Relaxed point defects in MgY2Cd3As2Se4 (Cm)

Each is one defect in a periodic cell, named by the atoms that it adds and removes. Nearby atoms may have rearranged, and its site needn't be the most stable one. Unless it was free, the lattice is the bulk crystal's, which may come from another functional.

One Se vacancy (As10Cd15Mg5Se19Y10), relaxed in r2SCAN+rVV10:
59
Lattice="-7.2554 0 6.9305 0 -12.4411 0 10.827 18.6616 6.8713" pbc="T T T"
Y 0.028 -8.35 0.047
Y 0.028 -4.091 0.047
Mg -0.031 0 0.384
Se 1.212 -6.221 1.48
Se 1.204 -2.016 1.558
Se 1.204 2.016 1.558
Cd -2.4 0 4.04
Cd 4.744 3.947 4.042
Cd 4.744 8.494 4.042
Cd -2.427 -8.534 4.077
Cd 1.262 -6.221 4.072
Cd -2.427 -3.907 4.077
Cd 1.41 -1.654 4.251
Cd 4.065 0 4.33
Cd 1.41 1.654 4.251
Se -1.25 -6.221 5.231
As 2.38 -4.1 5.222
As 2.38 4.1 5.222
Se 5.962 6.221 5.194
As -4.768 -8.253 5.321
As -4.768 -4.188 5.321
As -1.114 -1.935 5.304
Se -4.887 0 5.266
As -1.114 1.935 5.304
As 5.924 1.899 5.266
As 5.924 10.542 5.266
Y 7.239 4.078 6.843
Y 7.239 8.363 6.843
Y 0.003 -4.094 6.895
Y 0.003 4.094 6.895
Y -3.62 -2.075 6.973
Y -3.62 2.075 6.973
Y 3.67 2.28 7.02
Y 3.67 10.161 7.02
Mg 3.519 6.221 7.077
Mg -3.708 -6.221 7.197
Mg 7.032 12.441 7.179
Mg -0.354 0 7.36
Se 1.173 -1.942 8.347
Se 1.173 1.942 8.347
Se 1.206 6.221 8.343
Se 8.391 6.221 8.315
Se -2.415 -4.219 8.384
Se -2.415 4.219 8.384
Se 4.861 4.318 8.407
Se 4.861 8.123 8.407
Se 8.391 10.455 8.354
Se 4.683 12.441 8.366
Se 8.391 14.427 8.354
Se -2.608 0 8.609
Cd 1.249 6.221 10.947
Cd 1.008 2.143 10.96
Cd 4.708 8.481 10.991
Cd 1.008 10.298 10.96
Cd 4.885 12.441 10.968
Cd 4.708 16.402 10.991
As 2.347 4.144 12.142
As 2.347 8.297 12.142
Se 2.394 12.441 12.148
